Relaxed structures from a DFT study of the ligand transfer F* + CCl4 → Cl* + CFCl3, which hands Cl to a top Zr atom (originally bonded to 6 F) on β-ZrF4(100)

They can include metastable forms and reference structures, such as a clean host or a free molecule. Learned potentials proposed many of the starting structures, and made any amorphous part.

A slab (CCl4F128Zr32), relaxed in r2SCAN+rVV10 with the first 54 atoms held:
165
Lattice="12.5928 0 0 3.1541 12.1914 0 0 0 30" pbc="T T F"
F 8.293 0.229 6.013
F 3.203 1.425 6
F 3.574 6.325 6.014
F 11.076 7.521 6
F 10.513 4.226 6.604
F 6.764 6.041 6.618
F 5.794 10.322 6.604
F 14.638 12.137 6.617
F 1.495 4.386 6.896
F 9.369 10.482 6.896
F 5.878 0.895 7.079
F 13.751 6.991 7.079
F 4.005 3.724 7.285
F 11.879 9.819 7.285
Zr 4.113 1.719 7.613
Zr 2.83 5.574 7.57
Zr 11.987 7.815 7.613
Zr 10.704 11.67 7.57
F 10.845 2.102 8.087
F 6.126 8.197 8.088
F 8.74 5.354 8.188
F 4.021 11.45 8.188
F 11.486 5.972 8.32
F 6.767 12.068 8.32
F 4.787 5.819 8.4
F 12.66 11.915 8.4
Zr 11.532 0.152 8.48
Zr 10.416 4.125 8.471
Zr 6.812 6.248 8.48
Zr 5.697 10.221 8.471
F 7.436 0.999 9.049
F 2.662 2.151 9
F 2.717 7.094 9.049
F 10.536 8.247 9.001
F 0.376 1.393 9.327
F 5.309 2.244 9.284
F 8.855 3.015 9.265
F 12.305 3.808 9.312
F 6.688 4.335 9.289
F 8.249 7.488 9.327
F 13.182 8.34 9.285
F 4.135 9.111 9.265
F 7.586 9.904 9.312
F 14.561 10.431 9.289
F 2.225 4.56 9.396
F 10.1 10.656 9.396
F 10.72 0.757 10.428
Zr 7.088 2.545 10.386
Zr 1.327 2.974 10.4
F 10.132 5.055 10.414
F 6.001 6.853 10.428
Zr 2.369 8.641 10.386
Zr 9.201 9.069 10.4
F 5.413 11.15 10.414
F 6.209 0.954 11.438
F 1.83 1.192 11.448
F 14.083 7.05 11.441
F 9.704 7.287 11.45
F 8.64 1.644 11.493
F 3.088 3.339 11.502
F 8.029 4.055 11.461
F 13.39 4.646 11.538
F 3.922 7.741 11.491
F 10.963 9.434 11.5
F 3.31 10.152 11.457
F 8.67 10.74 11.536
F 12.28 2.462 11.565
F 5.623 3.475 11.558
F 7.562 8.557 11.565
F 13.498 9.573 11.558
Zr 9.381 5.39 12.344
Zr 4.661 11.486 12.342
F 12.212 0.099 12.362
Zr 10.606 1.465 12.367
F 10.289 3.488 12.392
F 7.493 6.194 12.366
Zr 5.888 7.561 12.367
F 5.571 9.583 12.392
F 5.089 5.685 12.746
F 11.387 5.683 12.776
F 6.668 11.779 12.773
F 12.964 11.783 12.752
F 2.688 5.173 13.131
F 10.561 11.269 13.13
F 4.607 1.788 13.156
Zr 4.302 3.818 13.178
Zr 13.402 5.987 13.155
F 12.481 7.883 13.156
Zr 12.177 9.913 13.178
Zr 8.683 12.083 13.153
F 1.506 0.66 13.963
F 6.912 1.261 13.959
F 9.302 1.794 13.986
F 13.084 4.036 14.029
F 8.612 4.338 14.024
F 9.382 6.754 13.968
F 2.193 7.354 13.963
F 4.584 7.882 13.981
F 8.367 10.132 14.029
F 3.885 10.433 14.012
F 11.802 1.856 14.082
F 2.676 2.843 14.07
F 6.218 3.654 14.076
F 7.087 7.952 14.085
F 10.549 8.936 14.065
F 14.091 9.747 14.077
F 4.866 0.175 15.09
Zr 0.97 2.308 15.137
Zr 7.817 2.723 15.124
F 4.168 4.64 15.106
F 12.741 6.273 15.095
Zr 8.849 8.407 15.136
Zr 3.104 8.818 15.123
F 12.037 10.727 15.106
F 9.573 3.201 16.132
F 4.877 9.319 16.089
F 0.226 0.662 16.235
F 8.223 0.952 16.212
F 2.593 1.468 16.237
F 6.053 2.188 16.192
F 8.107 6.759 16.243
F 3.513 7.05 16.214
F 10.479 7.569 16.241
F 13.923 8.293 16.192
F 1.866 3.904 16.253
F 9.747 9.998 16.254
F 12.151 3.039 16.471
F 7.344 4.222 16.527
F 7.441 9.133 16.472
F 15.235 10.309 16.526
Zr 4.485 1.112 17.036
Zr 3.331 5.132 17.048
Zr 12.368 7.218 17.041
Zr 11.211 11.235 17.049
F 11.449 5.366 17.144
F 6.708 11.452 17.12
F 5.381 5.703 17.244
F 13.267 11.808 17.187
F 4.109 3.197 17.303
F 11.98 9.305 17.333
F 14.084 6.066 17.428
F 9.355 12.15 17.431
Zr 7.303 5.737 17.914
Zr 5.986 9.613 17.94
Zr 15.171 11.825 17.912
Zr 10.715 3.523 17.956
F 9.215 5.121 18.234
F 4.484 11.207 18.256
F 11.674 1.552 18.444
F 6.952 7.654 18.44
F 4.487 8.584 18.526
F 9.233 2.525 18.631
F 4.276 1.123 18.899
F 3.411 5.115 18.917
F 12.204 7.239 18.913
F 11.337 11.307 18.916
F 11.62 4.061 19.516
F 6.883 10.149 19.505
F 14.615 11.029 19.514
F 6.817 4.969 19.559
Cl 2.183 7.757 20.707
Cl 4.868 6.795 21.249
Cl 4.243 9.6 21.605
C 3.612 7.946 21.738
Cl 3.158 7.635 23.421

A slab (CCl4F128Zr32), relaxed in r2SCAN+rVV10 with the first 54 atoms held:
165
Lattice="12.5928 0 0 3.1541 12.1914 0 0 0 30" pbc="T T F"
F 8.293 0.229 6.013
F 3.203 1.425 6
F 3.574 6.325 6.014
F 11.076 7.521 6
F 10.513 4.226 6.604
F 6.764 6.041 6.618
F 5.794 10.322 6.604
F 14.638 12.137 6.618
F 1.495 4.386 6.896
F 9.369 10.482 6.896
F 5.878 0.895 7.079
F 13.751 6.991 7.079
F 4.005 3.724 7.285
F 11.879 9.819 7.285
Zr 4.113 1.719 7.613
Zr 2.83 5.574 7.57
Zr 11.987 7.815 7.613
Zr 10.704 11.67 7.57
F 10.845 2.102 8.087
F 6.126 8.197 8.088
F 8.74 5.354 8.188
F 4.021 11.45 8.188
F 11.486 5.972 8.32
F 6.767 12.068 8.32
F 4.787 5.819 8.4
F 12.66 11.915 8.4
Zr 11.532 0.152 8.48
Zr 10.416 4.125 8.471
Zr 6.812 6.248 8.48
Zr 5.697 10.221 8.471
F 7.436 0.999 9.049
F 2.662 2.151 9
F 2.717 7.094 9.049
F 10.536 8.247 9.001
F 0.376 1.393 9.327
F 5.309 2.244 9.284
F 8.855 3.015 9.265
F 12.305 3.808 9.312
F 6.688 4.335 9.289
F 8.249 7.488 9.327
F 13.182 8.34 9.285
F 4.135 9.111 9.265
F 7.586 9.904 9.312
F 14.561 10.431 9.289
F 2.225 4.56 9.396
F 10.1 10.656 9.396
F 10.72 0.757 10.428
Zr 7.088 2.545 10.386
Zr 1.327 2.974 10.4
F 10.132 5.055 10.414
F 6.001 6.853 10.428
Zr 2.369 8.641 10.386
Zr 9.201 9.069 10.4
F 5.413 11.15 10.414
F 1.833 1.194 11.449
F 14.082 7.045 11.431
F 9.702 7.288 11.449
F 6.211 0.963 11.46
F 8.642 1.644 11.488
F 3.097 3.347 11.493
F 8.029 4.054 11.458
F 13.398 4.641 11.542
F 3.92 7.738 11.487
F 10.965 9.432 11.493
F 3.311 10.152 11.459
F 8.666 10.743 11.537
F 12.282 2.461 11.569
F 5.623 3.476 11.559
F 7.559 8.558 11.56
F 13.501 9.571 11.559
Zr 9.38 5.388 12.344
Zr 4.66 11.488 12.345
F 12.209 0.098 12.364
Zr 10.607 1.462 12.367
F 10.29 3.484 12.394
F 7.493 6.194 12.362
Zr 5.886 7.563 12.365
F 5.571 9.587 12.388
F 12.961 11.779 12.743
F 5.098 5.684 12.76
F 11.389 5.684 12.768
F 6.664 11.784 12.779
F 2.695 5.188 13.143
Zr 13.405 5.996 13.148
F 12.475 7.884 13.138
F 10.558 11.262 13.115
F 4.612 1.787 13.184
Zr 4.305 3.817 13.176
Zr 12.172 9.912 13.173
Zr 8.676 12.075 13.167
F 1.492 0.661 13.967
F 6.911 1.219 14.009
F 9.291 1.772 13.975
F 2.644 2.856 14.014
F 13.065 4.057 14.034
F 8.609 4.325 14.018
F 9.38 6.746 13.961
F 2.183 7.379 13.952
F 4.575 7.892 13.972
F 8.37 10.13 14.028
F 3.892 10.434 14.02
F 11.8 1.853 14.098
F 6.233 3.629 14.071
F 7.082 7.964 14.07
F 10.545 8.927 14.06
F 14.081 9.757 14.084
F 4.852 0.158 15.111
Zr 0.977 2.334 15.129
Zr 7.823 2.705 15.126
F 4.184 4.596 15.115
F 12.752 6.301 15.087
Zr 8.844 8.395 15.133
Zr 3.097 8.827 15.128
F 12.02 10.723 15.103
F 9.618 3.189 16.067
F 4.869 9.262 16.114
F 2.654 1.497 16.176
F 6.06 2.194 16.21
F 1.895 3.922 16.231
F 8.049 6.764 16.191
F 3.506 7.026 16.181
F 10.463 7.531 16.231
F 13.936 8.308 16.224
F 0.303 0.685 16.288
F 8.279 0.951 16.261
F 9.749 9.966 16.255
F 12.196 3.04 16.492
F 7.402 4.21 16.529
F 7.433 9.16 16.461
F 15.257 10.351 16.506
Zr 12.365 7.205 17.035
Zr 4.499 1.115 17.057
Zr 3.351 5.139 17.056
F 11.48 5.336 17.08
Zr 11.208 11.207 17.054
F 5.405 5.7 17.219
F 6.694 11.484 17.235
F 11.943 9.257 17.347
F 13.272 11.596 17.261
F 4.102 3.204 17.36
F 14.092 6.064 17.432
F 9.364 12.129 17.381
Zr 10.638 3.58 17.908
Zr 7.329 5.731 17.913
Zr 15.191 11.88 17.91
Zr 5.989 9.557 17.951
F 11.149 1.52 18.185
F 9.29 5.333 18.19
F 4.431 10.987 18.225
F 7.059 7.647 18.448
F 8.995 2.877 18.615
F 4.593 8.402 18.573
F 4.487 1.165 18.937
F 3.449 5.202 18.931
F 12.147 7.161 18.9
F 11.274 11.267 18.929
Cl 1.34 1.671 18.997
F 11.644 3.952 19.465
F 6.843 4.955 19.55
F 6.841 10.072 19.559
F 14.788 11.321 19.658
C 1.545 1.586 20.864
Cl 2.348 0.086 21.226
Cl 2.511 2.973 21.287
Cl 12.546 1.658 21.578

A slab (CCl4F128Zr32), relaxed in r2SCAN+rVV10 with the first 54 atoms held:
165
Lattice="12.5928 0 0 3.1541 12.1914 0 0 0 30" pbc="T T F"
F 8.293 0.229 6.013
F 3.203 1.425 6
F 3.574 6.325 6.014
F 11.076 7.521 6
F 10.513 4.226 6.604
F 6.764 6.041 6.618
F 5.794 10.322 6.604
F 14.638 12.137 6.618
F 1.495 4.386 6.896
F 9.369 10.482 6.896
F 5.878 0.895 7.079
F 13.751 6.991 7.079
F 4.005 3.724 7.285
F 11.879 9.819 7.285
Zr 4.113 1.719 7.613
Zr 2.83 5.574 7.57
Zr 11.987 7.815 7.613
Zr 10.704 11.67 7.57
F 10.845 2.102 8.087
F 6.126 8.197 8.088
F 8.74 5.354 8.188
F 4.021 11.45 8.188
F 11.486 5.972 8.32
F 6.767 12.068 8.32
F 4.787 5.819 8.4
F 12.66 11.915 8.4
Zr 11.532 0.152 8.48
Zr 10.416 4.125 8.471
Zr 6.812 6.248 8.48
Zr 5.697 10.221 8.471
F 7.436 0.999 9.049
F 2.662 2.151 9
F 2.717 7.094 9.049
F 10.536 8.247 9.001
F 0.376 1.393 9.327
F 5.309 2.244 9.284
F 8.855 3.015 9.265
F 12.305 3.808 9.312
F 6.688 4.335 9.289
F 8.249 7.488 9.327
F 13.182 8.34 9.285
F 4.135 9.111 9.265
F 7.586 9.904 9.312
F 14.561 10.431 9.289
F 2.225 4.56 9.396
F 10.1 10.656 9.396
F 10.72 0.757 10.428
Zr 7.088 2.545 10.386
Zr 1.327 2.974 10.4
F 10.132 5.055 10.414
F 6.001 6.853 10.428
Zr 2.369 8.641 10.386
Zr 9.201 9.069 10.4
F 5.413 11.15 10.414
F 1.833 1.194 11.449
F 14.081 7.045 11.431
F 9.702 7.288 11.449
F 6.211 0.962 11.46
F 8.643 1.645 11.488
F 3.096 3.347 11.493
F 8.029 4.054 11.458
F 13.398 4.641 11.542
F 3.919 7.738 11.487
F 10.965 9.432 11.493
F 3.311 10.152 11.46
F 8.666 10.743 11.537
F 12.282 2.461 11.57
F 5.623 3.476 11.558
F 7.559 8.558 11.56
F 13.501 9.57 11.559
Zr 9.38 5.387 12.344
Zr 4.66 11.488 12.345
F 12.209 0.098 12.364
Zr 10.607 1.462 12.367
F 10.291 3.484 12.394
F 7.493 6.194 12.362
Zr 5.885 7.563 12.365
F 5.57 9.587 12.387
F 12.961 11.779 12.743
F 5.097 5.684 12.76
F 11.389 5.684 12.768
F 6.664 11.784 12.78
F 2.694 5.188 13.143
Zr 13.405 5.995 13.149
F 12.476 7.884 13.14
F 10.559 11.262 13.116
F 4.612 1.787 13.182
Zr 4.305 3.817 13.176
Zr 12.172 9.912 13.173
Zr 8.676 12.075 13.167
F 1.492 0.662 13.967
F 6.91 1.219 14.01
F 9.29 1.772 13.975
F 2.646 2.856 14.016
F 13.066 4.055 14.034
F 8.608 4.325 14.017
F 9.38 6.745 13.961
F 2.183 7.379 13.952
F 4.575 7.892 13.973
F 8.37 10.132 14.029
F 3.892 10.435 14.02
F 11.799 1.853 14.098
F 6.232 3.628 14.071
F 7.083 7.965 14.07
F 10.544 8.927 14.059
F 14.082 9.758 14.083
F 4.85 0.16 15.11
Zr 0.976 2.334 15.129
Zr 7.823 2.705 15.126
F 4.185 4.598 15.115
F 12.753 6.298 15.087
Zr 8.844 8.395 15.133
Zr 3.097 8.827 15.127
F 12.02 10.722 15.103
F 9.618 3.189 16.067
F 4.869 9.263 16.113
F 2.651 1.497 16.177
F 6.061 2.194 16.211
F 1.895 3.923 16.231
F 8.049 6.763 16.191
F 3.506 7.028 16.182
F 10.463 7.531 16.23
F 13.934 8.309 16.221
F 0.3 0.685 16.288
F 8.28 0.95 16.261
F 9.749 9.966 16.256
F 12.196 3.041 16.494
F 7.402 4.21 16.529
F 7.432 9.161 16.46
F 15.256 10.349 16.508
Zr 12.365 7.205 17.035
Zr 4.499 1.116 17.057
Zr 3.35 5.139 17.055
F 11.48 5.336 17.084
Zr 11.208 11.206 17.054
F 5.404 5.7 17.22
F 6.694 11.484 17.236
F 11.943 9.258 17.347
F 13.271 11.596 17.264
F 4.102 3.203 17.359
F 14.092 6.066 17.431
F 9.363 12.129 17.379
Zr 10.637 3.579 17.91
Zr 7.329 5.731 17.912
Zr 5.989 9.558 17.95
Zr 15.191 11.88 17.911
F 11.15 1.521 18.188
F 9.289 5.332 18.191
F 4.432 10.988 18.225
F 7.058 7.647 18.444
F 8.992 2.877 18.615
F 4.593 8.403 18.572
F 4.488 1.164 18.938
F 3.447 5.198 18.93
F 12.151 7.167 18.9
F 11.271 11.267 18.929
Cl 1.344 1.675 18.996
F 11.636 3.953 19.47
F 6.84 4.965 19.553
F 6.843 10.068 19.558
F 14.787 11.323 19.66
C 1.572 1.571 20.859
Cl 2.328 0.042 21.204
Cl 2.594 2.92 21.276
Cl 12.585 1.695 21.593
